Relaxed crystal structures

Ag2AuIn (I4/mmm), relaxed in r2SCAN:
{"group": "I4/mmm", "cell": {"a": 4.088, "c": 8.795}, "sites": [["Ag", "4d", 0, 0.5, 0.25], ["Au", "2a", 0, 0, 0], ["In", "2b", 0, 0, 0.5]]}

ErAu2In (Fm-3m), relaxed in r2SCAN:
{"group": "Fm-3m", "cell": {"a": 6.897}, "sites": [["Er", "4a", 0, 0, 0], ["Au", "8c", 0.25, 0.25, 0.25], ["In", "4b", 0.5, 0.5, 0.5]]}

PrCu2In (Fm-3m), relaxed in r2SCAN:
{"group": "Fm-3m", "cell": {"a": 6.777}, "sites": [["Pr", "4a", 0, 0, 0], ["Cu", "8c", 0.25, 0.25, 0.25], ["In", "4b", 0.5, 0.5, 0.5]]}

ErAu2In (Fm-3m), relaxed in PBEsol:
{"group": "Fm-3m", "cell": {"a": 6.84}, "sites": [["Er", "4a", 0, 0, 0], ["Au", "8c", 0.25, 0.25, 0.25], ["In", "4b", 0.5, 0.5, 0.5]]}

TmAg2In (Fm-3m), relaxed in r2SCAN:
{"group": "Fm-3m", "cell": {"a": 6.881}, "sites": [["Tm", "4a", 0, 0, 0], ["Ag", "8c", 0.25, 0.25, 0.25], ["In", "4b", 0.5, 0.5, 0.5]]}
